Relaxed structures: P63/mmc Ti2InN(0001) on Fm-3m Ba2MgWO6(110)

11 cells of Ti2InN(0001) on 2 of Ba2MgWO6(110), with [5-4-10] along [001]; the film is strained by +4.8% and −1.7% in the plane and −0.9% along its normal. The learned potential PET-MAD placed the film on the substrate, for up to three pairs of terminations. DFT then relaxed up to 6 Å on each side of the interface, with the rest of the substrate held and the rest of the film rigid, and the same atoms of each slab alone.

The interface (28 Ba, 22 In, 14 Mg, 22 N, 84 O, 44 Ti and 14 W atoms), relaxed in r2SCAN+rVV10:
228
Lattice="0 8.0757 0 -11.4208 0 0 0 0 46.08" pbc="T T F"
O -10.012 4.038 6.657
O -7.122 4.038 6.657
O -4.301 4.038 6.657
O -1.412 4.038 6.657
W -5.711 4.04 7.76
W -0.001 4.04 7.76
O -5.714 2.029 7.907
O -0.003 2.029 7.907
Ba -8.566 2.199 7.942
Ba -2.855 2.199 7.942
Ba -8.565 5.879 7.944
Ba -2.855 5.879 7.944
O -5.712 6.047 7.904
O -0.002 6.047 7.904
Mg -5.712 0.002 8.233
Mg -0.001 0.002 8.233
O -10.054 4.038 9.314
O -7.079 4.039 9.312
O -4.343 4.038 9.314
O -1.368 4.039 9.312
O -9.88 8.074 9.383
O -7.253 8.073 9.382
O -4.169 8.074 9.383
O -1.543 8.073 9.382
W -8.565 0.001 10.814
W -2.855 0.001 10.814
O -8.566 1.92 10.794
O -2.856 1.92 10.794
Ba -5.709 2.101 10.754
Ba 0.001 2.101 10.754
Mg -8.566 4.038 10.77
Mg -2.856 4.038 10.77
Ba -5.71 5.977 10.756
Ba 0.001 5.977 10.756
O -8.568 6.156 10.797
O -2.857 6.156 10.797
O -9.93 0 12.151
O -7.201 0 12.151
O -4.22 0 12.151
O -1.49 0 12.151
O -10.056 4.038 12.277
O -7.075 4.038 12.277
O -4.346 4.038 12.277
O -1.365 4.038 12.277
Mg -5.71 0 13.642
Mg 0 0 13.642
Ba -8.566 2.019 13.642
Ba -2.855 2.019 13.642
O -5.71 2.108 13.642
O 0 2.108 13.642
W -5.71 4.038 13.642
W 0 4.038 13.642
O -5.71 5.968 13.642
O 0 5.968 13.642
Ba -8.566 6.057 13.642
Ba -2.855 6.057 13.642
O -10.056 4.038 15.007
O -7.075 4.038 15.007
O -4.346 4.038 15.007
O -1.365 4.038 15.007
O -9.93 0 15.132
O -7.201 0 15.132
O -4.22 0 15.132
O -1.49 0 15.132
W -8.566 0 16.497
W -2.855 0 16.497
O -8.566 1.93 16.497
O -2.855 1.93 16.497
Ba -5.71 2.019 16.497
Ba 0 2.019 16.497
Mg -8.566 4.038 16.497
Mg -2.855 4.038 16.497
O -8.566 6.146 16.497
Ba -5.71 6.057 16.497
O -2.855 6.146 16.497
Ba 0 6.057 16.497
O -9.93 0 17.862
O -7.201 0 17.862
O -4.22 0 17.862
O -1.49 0 17.862
O -10.056 4.038 17.987
O -7.075 4.038 17.987
O -4.346 4.038 17.987
O -1.365 4.038 17.987
Mg -5.71 0 19.352
Mg 0 0 19.352
Ba -8.566 2.019 19.352
Ba -2.855 2.019 19.352
O -5.71 2.108 19.352
O 0 2.108 19.352
W -5.71 4.038 19.352
W 0 4.038 19.352
O -5.71 5.968 19.352
O 0 5.968 19.352
Ba -8.566 6.057 19.352
Ba -2.855 6.057 19.352
O -10.056 4.038 20.717
O -7.075 4.038 20.717
O -4.346 4.038 20.717
O -1.365 4.038 20.717
O -4.205 8.043 20.868
O -9.951 8.074 20.862
O -7.201 8.068 20.854
O -1.456 8.062 20.869
Mg -2.913 4.003 22.149
W -8.572 0.011 22.192
O -8.566 1.938 22.187
O -2.843 1.924 22.177
Ba -11.412 2.047 22.222
Ba -5.707 2.013 22.198
Mg -8.554 4.025 22.2
Ba -11.396 6.04 22.189
Ba -5.698 6.04 22.202
O -8.606 6.145 22.206
O -2.775 6.114 22.227
W -2.828 8.068 22.204
O -7.193 0.001 23.583
O -9.942 0.07 23.625
O -1.476 0.064 23.63
O -7.058 4.03 23.64
O -4.195 8.046 23.6
O -4.285 4.016 23.699
O -9.991 3.904 23.935
O -1.239 3.649 24.118
Ba -8.483 2.021 24.938
Ba -2.888 5.948 24.917
O -0.035 5.992 24.864
Ba -8.444 6.058 24.894
Ba -3.003 1.985 24.955
O -5.707 2.089 25.014
W -5.746 4.013 25.057
O -5.646 5.929 25.053
Mg -0.02 7.916 25.103
Mg -5.682 8.036 25.112
W -11.322 4.23 25.356
O -7.202 3.973 26.442
O -10.631 2.711 26.581
O -4.448 4.011 26.664
O -1.476 4.679 26.78
O -9.86 5.322 26.851
Ti -5.939 2.848 27.848
Ti -0.779 1.261 27.973
Ti -2.845 3.56 27.979
Ti -11.199 4.239 27.97
Ti -8.104 4.935 28.004
Ti -4.948 5.727 27.962
Ti -10.107 7.037 28.02
Ti -3.884 0.496 28.07
Ti -9.267 1.952 28.062
Ti -1.827 6.367 28.075
Ti -7.034 7.9 28.07
N -7.411 1.549 29.04
N -4.255 2.275 29.047
N -2.167 0.071 29.1
N -10.53 0.769 29.092
N -1.143 2.988 29.099
N -9.449 3.724 29.14
N -6.291 4.465 29.071
N -3.238 5.201 29.096
N -8.425 6.643 29.128
N -5.324 7.412 29.114
N -0.102 5.915 29.151
Ti -5.665 1.1 30.119
Ti -2.536 1.796 30.149
Ti -7.704 3.227 30.139
Ti -8.789 0.297 30.176
Ti -10.864 2.502 30.204
Ti -4.606 3.966 30.176
Ti -1.504 4.691 30.222
Ti -9.803 5.43 30.23
Ti -6.684 6.16 30.159
Ti -3.577 6.92 30.169
Ti -0.455 7.668 30.162
In -3.908 0.584 32.548
In -0.793 1.318 32.548
In -9.099 2.052 32.548
In -5.984 2.786 32.548
In -2.87 3.521 32.548
In -11.176 4.255 32.548
In -8.061 4.989 32.548
In -4.946 5.723 32.548
In -1.831 6.457 32.548
In -10.137 7.191 32.548
In -7.023 7.926 32.548
Ti -8.76 0.324 34.893
Ti -5.646 1.058 34.893
Ti -2.531 1.792 34.893
Ti -10.837 2.526 34.893
Ti -7.722 3.261 34.893
Ti -4.607 3.995 34.893
Ti -1.492 4.729 34.893
Ti -9.799 5.463 34.893
Ti -6.684 6.197 34.893
Ti -3.569 6.931 34.893
Ti -0.454 7.666 34.893
N -2.187 0.072 35.971
N -10.493 0.806 35.971
N -7.378 1.54 35.971
N -4.263 2.274 35.971
N -1.149 3.008 35.971
N -9.455 3.742 35.971
N -6.34 4.476 35.971
N -3.225 5.211 35.971
N -0.11 5.945 35.971
N -8.416 6.679 35.971
N -5.302 7.413 35.971
Ti -3.916 0.553 37.051
Ti -0.801 1.288 37.051
Ti -9.107 2.022 37.051
Ti -5.993 2.756 37.051
Ti -2.878 3.49 37.051
Ti -11.184 4.224 37.051
Ti -8.069 4.958 37.051
Ti -4.954 5.693 37.051
Ti -1.84 6.427 37.051
Ti -10.146 7.161 37.051
Ti -7.031 7.895 37.051
In -8.759 0.296 39.496
In -5.644 1.031 39.496
In -2.529 1.765 39.496
In -10.836 2.499 39.496
In -7.721 3.233 39.496
In -4.606 3.967 39.496
In -1.491 4.701 39.496
In -9.797 5.436 39.496
In -6.682 6.17 39.496
In -3.568 6.904 39.496
In -0.453 7.638 39.496

The strained slab of P63/mmc Ti2InN(0001) alone (22 In, 22 N and 44 Ti atoms), relaxed in r2SCAN+rVV10:
88
Lattice="0 8.0757 0 -11.4208 0 0 0 0 25.6" pbc="T T F"
Ti -3.913 0.498 7.037
Ti -0.798 1.232 7.037
Ti -9.104 1.966 7.037
Ti -5.989 2.7 7.037
Ti -2.874 3.434 7.037
Ti -11.18 4.169 7.037
Ti -8.066 4.903 7.037
Ti -4.951 5.637 7.037
Ti -1.836 6.371 7.037
Ti -10.142 7.105 7.037
Ti -7.027 7.84 7.037
N -2.195 0.01 8.106
N -10.501 0.744 8.106
N -7.387 1.478 8.106
N -4.272 2.212 8.106
N -1.157 2.946 8.106
N -9.463 3.68 8.106
N -6.348 4.414 8.106
N -3.234 5.149 8.106
N -0.119 5.883 8.106
N -8.425 6.617 8.106
N -5.31 7.351 8.106
Ti -8.776 0.257 9.196
Ti -5.662 0.991 9.196
Ti -2.547 1.725 9.196
Ti -10.853 2.459 9.196
Ti -7.738 3.194 9.196
Ti -4.623 3.928 9.196
Ti -1.509 4.662 9.196
Ti -9.815 5.396 9.196
Ti -6.7 6.13 9.196
Ti -3.585 6.864 9.196
Ti -0.47 7.599 9.196
In -3.918 0.531 11.569
In -0.803 1.265 11.569
In -9.109 1.999 11.569
In -5.994 2.733 11.569
In -2.879 3.467 11.569
In -11.185 4.202 11.569
In -8.07 4.936 11.569
In -4.956 5.67 11.569
In -1.841 6.404 11.569
In -10.147 7.138 11.569
In -7.032 7.872 11.569
Ti -8.77 0.271 13.914
Ti -5.655 1.005 13.914
Ti -2.54 1.739 13.914
Ti -10.846 2.473 13.914
Ti -7.732 3.208 13.914
Ti -4.617 3.942 13.914
Ti -1.502 4.676 13.914
Ti -9.808 5.41 13.914
Ti -6.693 6.144 13.914
Ti -3.579 6.878 13.914
Ti -0.464 7.613 13.914
N -2.196 0.018 14.993
N -10.503 0.753 14.993
N -7.388 1.487 14.993
N -4.273 2.221 14.993
N -1.158 2.955 14.993
N -9.464 3.689 14.993
N -6.349 4.423 14.993
N -3.235 5.158 14.993
N -0.12 5.892 14.993
N -8.426 6.626 14.993
N -5.311 7.36 14.993
Ti -3.926 0.5 16.073
Ti -0.811 1.234 16.073
Ti -9.117 1.969 16.073
Ti -6.002 2.703 16.073
Ti -2.888 3.437 16.073
Ti -11.194 4.171 16.073
Ti -8.079 4.905 16.073
Ti -4.964 5.639 16.073
Ti -1.849 6.374 16.073
Ti -10.155 7.108 16.073
Ti -7.041 7.842 16.073
In -8.768 0.243 18.517
In -5.654 0.978 18.517
In -2.539 1.712 18.517
In -10.845 2.446 18.517
In -7.73 3.18 18.517
In -4.615 3.914 18.517
In -1.501 4.648 18.517
In -9.807 5.382 18.517
In -6.692 6.117 18.517
In -3.577 6.851 18.517
In -0.463 7.585 18.517
